Relaxed structures from a DFT study of the Σ17 (410)[001] symmetric tilt grain boundary in fcc Al

They can include metastable forms and reference structures, such as a clean host or a free molecule. Learned potentials proposed many of the starting structures, and made any amorphous part.

One form of the boundary (Al56), relaxed in r2SCAN:
{"group": "Cmc2_1", "cell": {"a": 3.995, "b": 16.47, "c": 27.9}, "sites": [["Al", "4a", 0, 0.0271, 0.0946], ["Al", "4a", 0, 0.0296, 0.455], ["Al", "4a", 0, 0.0597, 0.8645], ["Al", "4a", 0, 0.0618, 0.6849], ["Al", "4a", 0, 0.0812, 0.2293], ["Al", "4a", 0, 0.0858, 0.3221], ["Al", "4a", 0, 0.116, 0.0075], ["Al", "4a", 0, 0.1187, 0.5424], ["Al", "4a", 0, 0.1489, 0.7744], ["Al", "4a", 0, 0.1757, 0.1448], ["Al", "4a", 0, 0.1786, 0.4056], ["Al", "4a", 0, 0.2036, 0.9208], ["Al", "4a", 0, 0.2066, 0.629], ["Al", "4a", 0, 0.2284, 0.2748], ["Al", "4a", 0, 0.2635, 0.0595], ["Al", "4a", 0, 0.2663, 0.4906], ["Al", "4a", 0, 0.2934, 0.8379], ["Al", "4a", 0, 0.2969, 0.7122], ["Al", "4a", 0, 0.3277, 0.1998], ["Al", "4a", 0, 0.3297, 0.3497], ["Al", "4a", 0, 0.3522, 0.9733], ["Al", "4a", 0, 0.3549, 0.5768], ["Al", "4a", 0, 0.4104, 0.1126], ["Al", "4a", 0, 0.4128, 0.4374], ["Al", "4a", 0, 0.4432, 0.8859], ["Al", "4a", 0, 0.4454, 0.6642], ["Al", "4a", 0, 0.4759, 0.2823], ["Al", "4a", 0, 0.4986, 0.025]]}

One form of the boundary (Al56), relaxed in r2SCAN:
{"group": "Cmc2_1", "cell": {"a": 3.995, "b": 16.47, "c": 27.9}, "sites": [["Al", "4a", 0, 0.0271, 0.0078], ["Al", "4a", 0, 0.0296, 0.3682], ["Al", "4a", 0, 0.0597, 0.7776], ["Al", "4a", 0, 0.0618, 0.598], ["Al", "4a", 0, 0.0812, 0.1425], ["Al", "4a", 0, 0.0858, 0.2352], ["Al", "4a", 0, 0.116, 0.9206], ["Al", "4a", 0, 0.1187, 0.4556], ["Al", "4a", 0, 0.1489, 0.6875], ["Al", "4a", 0, 0.1757, 0.0579], ["Al", "4a", 0, 0.1786, 0.3187], ["Al", "4a", 0, 0.2036, 0.8339], ["Al", "4a", 0, 0.2066, 0.5421], ["Al", "4a", 0, 0.2284, 0.1879], ["Al", "4a", 0, 0.2635, 0.9727], ["Al", "4a", 0, 0.2663, 0.4037], ["Al", "4a", 0, 0.2934, 0.7511], ["Al", "4a", 0, 0.2969, 0.6253], ["Al", "4a", 0, 0.3277, 0.113], ["Al", "4a", 0, 0.3297, 0.2628], ["Al", "4a", 0, 0.3522, 0.8864], ["Al", "4a", 0, 0.3549, 0.49], ["Al", "4a", 0, 0.4104, 0.0258], ["Al", "4a", 0, 0.4128, 0.3505], ["Al", "4a", 0, 0.4432, 0.7991], ["Al", "4a", 0, 0.4454, 0.5773], ["Al", "4a", 0, 0.4759, 0.1955], ["Al", "4a", 0, 0.4986, 0.9381]]}

One form of the boundary (Al114), relaxed in r2SCAN:
114
Lattice="7.9893 0 0 -1.9973 8.2352 0 0 0 28.3428" pbc="T T T"
Al 0.997 8.143 0.119
Al 5 8.147 0.098
Al -0.992 6.211 0.577
Al 2.993 6.199 0.584
Al 1 4.264 1.073
Al 4.996 4.27 1.087
Al 2.993 2.344 1.544
Al 6.998 2.331 1.566
Al 5.002 0.387 2.046
Al 0.994 0.403 2.053
Al 1.001 6.688 2.536
Al 4.995 6.704 2.483
Al -0.952 4.742 3.001
Al 2.952 4.733 3.01
Al 5.001 2.782 3.509
Al 0.996 2.823 3.569
Al 2.99 0.921 3.928
Al 7.001 0.88 4.007
Al -1.006 7.173 4.458
Al 3.005 7.174 4.46
Al 4.993 5.193 4.74
Al 1.006 5.239 5.069
Al 3.005 3.224 5.506
Al 6.984 3.265 5.486
Al 5.023 1.434 6.067
Al 0.969 1.487 6.133
Al 0.985 7.823 6.215
Al 5 7.652 6.328
Al 3.558 5.388 6.945
Al 6.426 5.403 6.952
Al 0.998 5.734 7.782
Al -0.962 7.804 8.128
Al 2.954 7.782 8.107
Al 3.036 1.635 8.19
Al 6.951 1.56 8.198
Al 5.004 3.574 8.688
Al 0.985 3.333 8.868
Al -1.019 5.388 9.563
Al 3.016 5.383 9.561
Al 4.986 7.363 9.925
Al 1.002 7.38 10.012
Al 4.988 1.122 10.324
Al 0.998 1.051 10.4
Al 2.999 2.96 10.809
Al 6.981 2.96 10.808
Al 0.997 4.895 11.385
Al 4.992 4.896 11.38
Al -1.005 6.865 11.9
Al 2.999 6.887 11.889
Al 3.002 0.587 12.35
Al 6.98 0.572 12.315
Al 0.993 2.503 12.816
Al 4.994 2.503 12.805
Al -0.997 4.429 13.3
Al 2.991 4.431 13.289
Al 0.998 6.377 13.806
Al 4.99 6.379 13.803
Al 0.992 0.088 14.27
Al 4.995 0.092 14.29
Al 6.984 2.024 14.749
Al 2.999 2.036 14.755
Al 4.992 3.971 15.245
Al 0.996 3.965 15.259
Al -1.006 5.904 15.738
Al 2.999 5.891 15.715
Al 0.99 7.848 16.218
Al 4.998 7.832 16.224
Al 0.997 1.531 16.655
Al 4.991 1.548 16.708
Al 3.04 3.502 17.181
Al 6.944 3.493 17.172
Al 4.996 5.412 17.74
Al 0.991 5.453 17.68
Al 3.002 7.314 18.099
Al -1.009 7.355 18.179
Al 2.987 1.061 18.631
Al 6.998 1.062 18.629
Al 0.999 3.042 18.912
Al 4.986 2.996 19.24
Al -0.992 4.971 19.657
Al 2.987 5.011 19.677
Al 0.969 6.801 20.239
Al 5.023 6.748 20.305
Al 5.007 0.413 20.386
Al 0.992 0.584 20.499
Al -0.434 2.833 21.124
Al 2.434 2.847 21.117
Al 4.994 2.501 21.954
Al 6.954 0.431 22.3
Al 3.038 0.453 22.278
Al 2.956 6.6 22.361
Al -0.959 6.675 22.37
Al 0.988 4.662 22.859
Al 5.007 4.902 23.039
Al 7.011 2.847 23.734
Al 2.976 2.852 23.732
Al 1.006 0.872 24.097
Al 4.99 0.855 24.183
Al 1.004 7.113 24.495
Al 4.994 7.185 24.572
Al -0.989 5.275 24.979
Al 2.993 5.275 24.981
Al 1 3.339 25.551
Al 4.995 3.34 25.556
Al 2.993 1.348 26.06
Al 6.997 1.37 26.071
Al 2.99 7.648 26.521
Al -0.988 7.663 26.487
Al 0.998 5.732 26.977
Al 4.999 5.732 26.987
Al 3.001 3.804 27.461
Al 6.989 3.806 27.471
Al 1.002 1.857 27.974
Al 4.994 1.858 27.977

One form of the boundary (Al56), relaxed in r2SCAN:
{"group": "P2_1", "cell": {"a": 3.995, "b": 28.092, "c": 8.474, "beta": 103.63}, "sites": [["Al", "2a", 0.0146, 0.1292, 0.5289], ["Al", "2a", 0.0153, 0.4039, 0.5309], ["Al", "2a", 0.0403, 0.7666, 0.5807], ["Al", "2a", 0.0729, 0.9902, 0.6455], ["Al", "2a", 0.0736, 0.543, 0.6474], ["Al", "2a", 0.1037, 0.2162, 0.7071], ["Al", "2a", 0.1043, 0.3167, 0.7089], ["Al", "2a", 0.13, 0.8506, 0.7597], ["Al", "2a", 0.1307, 0.6827, 0.7616], ["Al", "2a", 0.1615, 0.0768, 0.8227], ["Al", "2a", 0.1621, 0.4564, 0.8245], ["Al", "2a", 0.2194, 0.9395, 0.9384], ["Al", "2a", 0.2199, 0.5937, 0.9402], ["Al", "2a", 0.2522, 0.1615, 0.004], ["Al", "2a", 0.2526, 0.3718, 0.0056], ["Al", "2a", 0.2766, 0.8107, 0.0528], ["Al", "2a", 0.2774, 0.7226, 0.0553], ["Al", "2a", 0.3089, 0.0252, 0.1175], ["Al", "2a", 0.3095, 0.508, 0.1194], ["Al", "2a", 0.3355, 0.2664, 0.1709], ["Al", "2a", 0.3702, 0.8883, 0.2401], ["Al", "2a", 0.3707, 0.6448, 0.2418], ["Al", "2a", 0.3979, 0.1125, 0.2956], ["Al", "2a", 0.3986, 0.4207, 0.2974], ["Al", "2a", 0.4555, 0.9738, 0.4107], ["Al", "2a", 0.4561, 0.5594, 0.4126], ["Al", "2a", 0.4844, 0.1999, 0.4686], ["Al", "2a", 0.485, 0.3332, 0.4702]]}

One form of the boundary (Al114), relaxed in r2SCAN:
114
Lattice="7.9893 0 0 1.9973 8.2352 0 0 0 28.3429" pbc="T T T"
Al 4.001 4.206 0.139
Al 7.987 4.21 0.118
Al 1.998 2.26 0.603
Al 5.996 2.261 0.606
Al 3.993 0.311 1.109
Al 7.994 0.314 1.119
Al 4 6.621 1.593
Al 7.988 6.621 1.603
Al 1.991 4.705 2.059
Al 6.002 4.69 2.093
Al 4.001 2.748 2.509
Al 7.987 2.77 2.52
Al 1.999 0.778 3.024
Al 5.993 0.779 3.028
Al 1.994 7.078 3.599
Al 6.002 7.078 3.601
Al 3.995 5.168 4.008
Al 7.995 5.24 4.085
Al 1.994 3.263 4.397
Al 5.999 3.246 4.483
Al 4.015 1.271 4.845
Al 7.969 1.266 4.848
Al 4.008 7.451 5.541
Al 7.979 7.691 5.721
Al 6.032 5.679 6.211
Al 1.957 5.753 6.219
Al 3.957 3.687 6.28
Al 8.031 3.665 6.302
Al 1.998 1.617 6.626
Al 4.559 1.285 7.456
Al 7.427 1.271 7.463
Al 5.985 3.534 8.081
Al 2.011 3.705 8.194
Al 4.025 5.604 8.276
Al 7.96 5.551 8.341
Al 1.988 7.341 8.903
Al 5.999 7.382 8.922
Al 1.99 1.121 9.34
Al 5.992 1.075 9.668
Al 7.981 3.057 9.949
Al 4.002 3.056 9.951
Al 5.981 4.997 10.401
Al 2.003 5.039 10.481
Al 3.998 6.941 10.84
Al 7.982 6.899 10.899
Al 3.948 0.624 11.407
Al 8.033 0.615 11.398
Al 1.995 2.57 11.872
Al 5.991 2.587 11.925
Al 3.999 4.52 12.356
Al 7.981 4.504 12.362
Al 5.984 6.449 12.842
Al 2.001 6.461 12.865
Al 1.996 0.146 13.335
Al 5.989 0.152 13.321
Al 3.988 2.093 13.831
Al 7.993 2.081 13.824
Al 1.999 4.025 14.289
Al 5.986 4.029 14.31
Al 3.991 5.974 14.777
Al 7.989 5.975 14.774
Al 1.992 7.921 15.29
Al 5.993 7.924 15.28
Al 1.999 1.614 15.775
Al 5.987 1.614 15.764
Al 7.995 3.53 16.23
Al 3.984 3.545 16.264
Al 2 5.465 16.691
Al 5.985 5.487 16.68
Al 3.993 7.456 17.2
Al 7.988 7.457 17.195
Al 3.985 1.157 17.772
Al 7.993 1.158 17.771
Al 5.991 3.067 18.18
Al 1.992 2.995 18.256
Al 7.993 4.972 18.568
Al 3.987 4.989 18.655
Al 2.018 6.969 19.019
Al 5.972 6.964 19.017
Al 5.979 0.784 19.712
Al 2.008 0.544 19.892
Al 8.03 2.482 20.391
Al 3.955 2.557 20.382
Al 6.029 4.548 20.452
Al 1.955 4.571 20.473
Al 7.989 6.618 20.797
Al 2.56 6.964 21.634
Al 5.428 6.95 21.627
Al 4.001 4.701 22.252
Al 5.962 2.631 22.447
Al 7.975 4.53 22.365
Al 2.027 2.684 22.513
Al 3.988 0.853 23.094
Al 7.998 0.894 23.074
Al 7.997 7.114 23.511
Al 3.995 7.16 23.839
Al 2.006 5.179 24.12
Al 5.985 5.18 24.122
Al 4.005 3.238 24.573
Al 7.984 3.196 24.652
Al 5.989 1.295 25.011
Al 2.005 1.336 25.071
Al 1.954 7.62 25.57
Al 6.039 7.611 25.579
Al 7.992 5.666 26.044
Al 3.996 5.649 26.097
Al 2.006 3.731 26.533
Al 5.987 3.715 26.527
Al 4.002 1.787 27.014
Al 7.986 1.774 27.036
Al 3.998 8.083 27.493
Al 7.99 8.089 27.507
Al 5.999 6.142 28.003
Al 1.994 6.154 27.996

The cleaved cell (Al56), relaxed in r2SCAN:
56
Lattice="3.9947 0 0 -1.9973 8.2352 0 0 0 40.8996" pbc="T T F"
Al -0.998 8.057 7.002
Al 2.997 1.683 7.359
Al 1 3.629 7.813
Al -0.998 5.588 8.221
Al 1 7.506 8.838
Al 1 1.239 9.351
Al 2.997 3.162 9.784
Al 1 5.084 10.237
Al -0.998 6.997 10.755
Al 2.997 0.713 11.265
Al 1 2.659 11.756
Al -0.998 4.591 12.217
Al 1 6.526 12.718
Al 1 0.247 13.203
Al 2.997 2.199 13.694
Al 1 4.143 14.178
Al -0.998 6.078 14.655
Al 1 8.017 15.142
Al 1 1.742 15.635
Al 2.997 3.684 16.127
Al 1 5.608 16.626
Al -0.998 7.543 17.085
Al 2.997 1.245 17.533
Al 1 3.228 18.073
Al -0.998 5.154 18.64
Al 1 6.985 19.066
Al 1 0.806 19.427
Al 2.997 2.801 19.912
Al 2.997 0.358 21.178
Al -0.998 6.565 21.166
Al 1 4.513 21.493
Al 2.997 2.691 22.51
Al 1 0.706 22.956
Al 1 6.927 23.289
Al -0.998 5.103 23.719
Al 1 3.18 24.29
Al 2.997 1.179 24.846
Al -0.998 7.468 25.275
Al 1 5.556 25.737
Al 2.997 3.63 26.239
Al 1 1.681 26.749
Al 1 7.961 27.233
Al -0.998 6.012 27.698
Al 1 4.076 28.187
Al 2.997 2.136 28.694
Al 1 0.2 29.162
Al 1 6.481 29.641
Al -0.998 4.545 30.154
Al 1 2.636 30.679
Al 2.997 0.717 31.13
Al -0.998 7.025 31.554
Al 1 5.065 32.066
Al 2.997 3.144 32.689
Al 1 1.188 33.095
Al 1 7.481 33.553
Al -0.998 5.625 33.898
